Relaxed surfaces of Dy2GeCrO8 (I-4m2)

Miller indices refer to the conventional cell with roughly a = 7.1 Å, c = 6.3 Å. A slab's termination, or an adsorbate's site, needn't be the most stable one. Unless it was free, the lattice is the bulk crystal's, which may come from another functional.

A (100) slab (3 Cr, 6 Dy, 3 Ge and 24 O atoms), relaxed in r2SCAN:
36
Lattice="6.2398 0 0 0 7.1116 0 0 0 25.0966" pbc="T T F"
O 4.404 0 7.729
O 3.641 3.556 7.701
Ge 3.125 0 8.9
O 1.925 1.323 8.87
O 5.731 2.293 8.914
Cr 4.671 3.556 8.925
O 5.731 4.819 8.914
O 1.925 5.788 8.87
Dy 6.165 0 9.003
Dy 1.583 3.556 9.13
O 4.189 0 10.348
O 3.675 3.556 10.251
O 1.195 3.556 11.246
O 0.532 0 11.266
Cr 1.546 0 12.548
Dy 4.653 0 12.548
O 2.552 1.289 12.548
O 5.103 2.232 12.548
Ge 0.009 3.556 12.548
Dy 3.178 3.556 12.548
O 5.103 4.879 12.548
O 2.552 5.823 12.548
O 0.532 0 13.831
O 1.195 3.556 13.85
O 4.189 0 14.749
O 3.675 3.556 14.845
Dy 1.583 3.556 15.967
Dy 6.165 0 16.093
Ge 3.125 0 16.197
O 1.925 1.323 16.227
O 5.731 2.293 16.183
Cr 4.671 3.556 16.172
O 5.731 4.819 16.183
O 1.925 5.788 16.227
O 4.404 0 17.367
O 3.641 3.556 17.396

A (101) slab (3 Cr, 6 Dy, 3 Ge and 24 O atoms), relaxed in r2SCAN with the first 12 atoms held:
36
Lattice="5.9179 0 0 -1.6448 5.6847 0 0 0 28.2384" pbc="T T F"
Dy -1.314 5.436 12.36
O 1.882 1.379 12.659
O 3.471 3.494 12.659
O 0.566 4.023 13.1
O 4.698 0.917 13.535
Ge 3.29 1.976 13.533
Cr 0.331 4.2 14.706
O -0.973 5.179 14.789
O 3.108 2.112 15.28
O 0.095 2.775 15.467
O 1.634 4.822 15.467
Dy 4.934 0.739 15.878
O 2.042 0.295 8.002
Dy 2.917 2.256 7.957
O 4.557 3.642 8.002
O 4.866 0.791 8.469
O 1.386 3.407 8.848
Ge -0.055 4.49 8.768
Cr 4.631 0.967 10.033
O 3.306 1.964 10.156
O -0.198 4.598 10.559
O 0.021 1.59 10.812
O 2.751 5.222 10.812
Dy 1.619 3.231 11.143
Dy 2.033 2.92 16.985
O 0.843 1.044 17.339
O 3.504 4.585 17.339
O 3.883 1.53 18.007
O 0.421 4.132 18.103
Ge -1.022 5.217 18.173
Cr 3.672 1.688 19.631
O 2.351 2.681 19.753
O -1.111 5.284 19.914
Dy 0.565 4.024 20.212
O 3.37 0.266 20.378
O 4.954 2.374 20.378

A (112) slab (4 Cr, 8 Dy, 4 Ge and 32 O atoms), relaxed in r2SCAN:
48
Lattice="5.9179 0 0 0 10.0573 0 0 0 25.9692" pbc="T T F"
O 4.756 1.536 7.689
O 0.094 6.054 8.034
O 3.2 3.461 8.511
O 0.208 9.087 8.493
Cr 4.483 2.512 8.883
Dy 1.52 4.959 9.082
Dy 4.814 7.399 9.065
O 5.877 3.368 9.293
Ge 1.522 9.725 9.282
O 3.076 9.039 9.423
O 3.387 5.991 10.108
O 4.276 1.663 10.327
O 1.445 0.897 10.467
O 0.586 6.579 10.53
O 1.811 4.13 11.23
O 4.99 8.499 11.302
Dy 0.21 2.579 11.55
Ge 3.23 5.09 11.627
Dy 3.381 0.072 11.677
Cr 0.356 7.593 11.787
O 4.661 4.198 12.13
O 1.69 8.496 12.056
O 2.212 1.732 12.809
O 5.141 1.018 12.861
O 3.083 6.047 13.108
O 0.094 6.761 13.161
O 3.563 9.226 13.839
O 0.616 3.467 13.913
Cr 1.951 2.564 14.183
Ge 4.994 0.062 14.342
Dy 4.843 5.1 14.292
Dy 2.096 7.607 14.419
O 3.234 3.47 14.667
O 0.495 9.159 14.739
O 1.72 1.55 15.439
O 0.861 5.925 15.502
O 3.948 6.691 15.642
O 4.837 0.962 15.861
O 5.148 4.011 16.546
Ge 0.784 4.697 16.687
O 2.347 8.396 16.676
Dy 3.41 2.37 16.904
Dy 0.786 9.987 16.887
Cr 3.741 7.541 17.086
O 2.098 4.058 17.476
O 5.024 8.49 17.459
O 2.212 1.026 17.936
O 3.468 6.565 18.28

A (213) slab (6 Cr, 12 Dy, 6 Ge and 48 O atoms), relaxed in r2SCAN with the first 31 atoms held:
72
Lattice="5.9179 0 0 -1.6448 15.3172 0 0 0 27.2672" pbc="T T F"
O -0.011 12.748 11.419
O 1.882 3.2 11.541
Dy 0.331 1.559 11.756
O 4.368 10.8 12.046
O 1.463 10.111 12.071
Ge 3.29 4.035 12.191
O 4.945 7.47 12.405
O 4.698 3.028 12.517
Cr 0.331 6.511 12.626
O 3.471 15.118 12.634
O 2.211 0.44 12.892
Dy 3.29 8.988 13.061
O 1.634 7.337 13.16
O 1.882 13.105 13.282
Dy 0.331 11.464 13.496
O 3.108 4.7 13.812
O 0.095 5.388 13.787
Ge 3.29 13.941 13.931
O 0.672 2.058 14.146
O -1.22 12.934 14.258
Cr 1.976 1.1 14.367
O -0.802 9.706 14.375
O 2.211 10.345 14.633
Dy 4.934 3.576 14.802
O 3.279 1.925 14.901
O 3.527 7.694 15.022
Dy 1.976 6.053 15.237
O 0.095 15.294 15.528
O 3.108 14.605 15.552
Ge 4.934 8.529 15.672
O 0.672 11.963 15.887
O 4.91 1.263 7.674
O 0.152 5.616 8.745
O 3.298 2.99 8.808
Cr 4.568 1.958 9.032
O -0.984 11.228 9.455
Dy 1.584 4.286 9.58
O 0.005 2.756 9.664
O 0.141 8.571 9.837
Dy 4.809 6.743 9.923
O 4.315 0.829 10.238
O 1.562 0.177 10.582
O 3.237 12.856 10.6
O 3.008 8.361 10.706
Ge 1.475 9.105 10.667
Cr 4.574 11.934 10.811
O 3.469 5.212 10.865
O 0.629 5.788 11.21
Dy 1.632 14.401 11.28
O 0.432 7.515 15.934
Cr 2.002 11.01 16.085
O 0.886 4.186 16.174
O 3.944 4.855 16.42
Dy -0.982 13.393 16.387
O 3.302 11.832 16.709
Dy 3.567 0.609 16.851
O 5.238 2.079 16.923
Ge 0.864 2.785 17.128
O 1.703 9.839 17.193
O 4.781 9.152 17.353
O 2.334 6.478 17.615
O 2.113 1.94 17.836
Cr 3.692 5.528 17.928
O 0.892 14.186 17.875
Dy 0.752 7.949 18.171
O 4.99 6.375 18.478
O -0.759 12.158 18.58
Dy 3.393 10.308 18.691
Ge 0.822 12.737 18.807
O 3.335 4.407 18.974
O 2.152 8.857 19.478
O 2.166 12.05 19.506

A (310) slab (5 Cr, 10 Dy, 5 Ge and 40 O atoms), relaxed in r2SCAN with the first 24 atoms held:
60
Lattice="6.2398 0 0 -3.1199 11.2445 0 0 0 27.9293" pbc="T T F"
O 2.573 4.588 11.893
O -1.957 10.826 12.168
Cr 1.56 3.373 12.298
Dy 4.68 3.373 12.298
O 1.163 7.165 12.428
O 2.573 2.159 12.703
O 5.077 1.255 13.004
O 3.667 7.466 13.332
Ge 0 0 13.422
Dy 3.12 0 13.422
O 0.547 3.778 13.513
O 1.957 9.99 13.841
O -0.547 9.086 14.142
O 4.283 4.08 14.417
Cr -1.56 7.871 14.547
Dy 1.56 7.871 14.547
O 1.163 0.418 14.677
O -0.547 6.656 14.952
O 1.957 5.752 15.253
O 3.667 0.72 15.581
Dy 0 4.498 15.671
Ge 3.12 4.498 15.671
O 3.667 8.276 15.762
O 1.957 3.243 16.089
O 4.469 1.964 7.745
O 1.819 3.281 8.436
O 0.557 9.656 8.846
Ge 3.144 2.225 8.853
Dy 0.007 2.197 8.958
O 2.051 0.841 9.28
O 5.752 0.022 9.568
O 1.299 6.318 9.963
Cr 1.572 10.076 10.003
O 4.221 2.68 10.236
Dy -1.511 10.133 10.16
O 2.638 8.877 10.388
O -1.155 7.95 10.646
O 0.545 2.947 11.099
Ge 0.045 6.711 11.089
Dy 3.084 6.731 11.133
O 0.574 10.478 11.271
O -1.158 5.48 11.538
O -0.534 2.394 16.496
Dy 1.548 1.094 16.648
O 1.047 8.61 16.644
Cr 4.636 1.174 16.842
O 4.28 4.949 16.939
O 2.579 11.23 17.271
O -1.239 10.333 17.622
O 0.536 5.127 17.913
Dy 2.984 9.035 17.876
O 3.594 1.56 18.001
Ge -0.015 9.105 17.988
O -1.236 7.856 18.435
O 2.528 6.871 18.733
Dy -1.579 5.807 18.84
O 1.241 9.454 19.125
Cr 1.537 5.6 19.168
O 2.669 4.521 19.622
O 0.407 5.938 20.293

A (110) slab (3 Cr, 6 Dy, 3 Ge and 24 O atoms), relaxed in r2SCAN with the first 16 atoms held:
36
Lattice="5.9179 0 0 -2.6282 5.3022 0 0 0 29.7522" pbc="T T F"
O -0.181 1.481 12.025
O 3.471 3.821 12.025
O 2.724 1.338 12.699
O 0.566 3.964 12.699
Cr 2.959 0 13.604
Dy -1.314 2.651 13.604
O 4.262 0.383 14.509
O -0.973 4.919 14.509
O 0.237 2.156 15.183
O 3.053 3.147 15.183
Dy 0 0 16.118
Ge 1.645 2.651 16.118
O 1.826 1.17 17.054
O 1.463 4.133 17.054
O 4.839 1.313 17.727
O -1.55 3.989 17.727
O 4.658 1.265 7.588
O -1.369 4.038 7.588
Cr -1.314 2.651 8.46
Dy 2.959 0 8.818
O 3.235 2.315 9.386
O 0.055 2.987 9.386
O 1.406 0.483 10.177
O 1.884 4.819 10.177
Ge 0 0 11.139
Dy 1.645 2.651 11.112
Cr -1.314 2.651 18.638
Dy 2.959 0 18.687
O 3.287 2.281 19.529
O 0.003 3.022 19.529
O 1.439 0.406 20.249
O 1.85 4.896 20.249
Dy 1.645 2.651 21.14
Ge 0 0 21.247
O 0.039 1.524 22.106
O 3.251 3.778 22.106
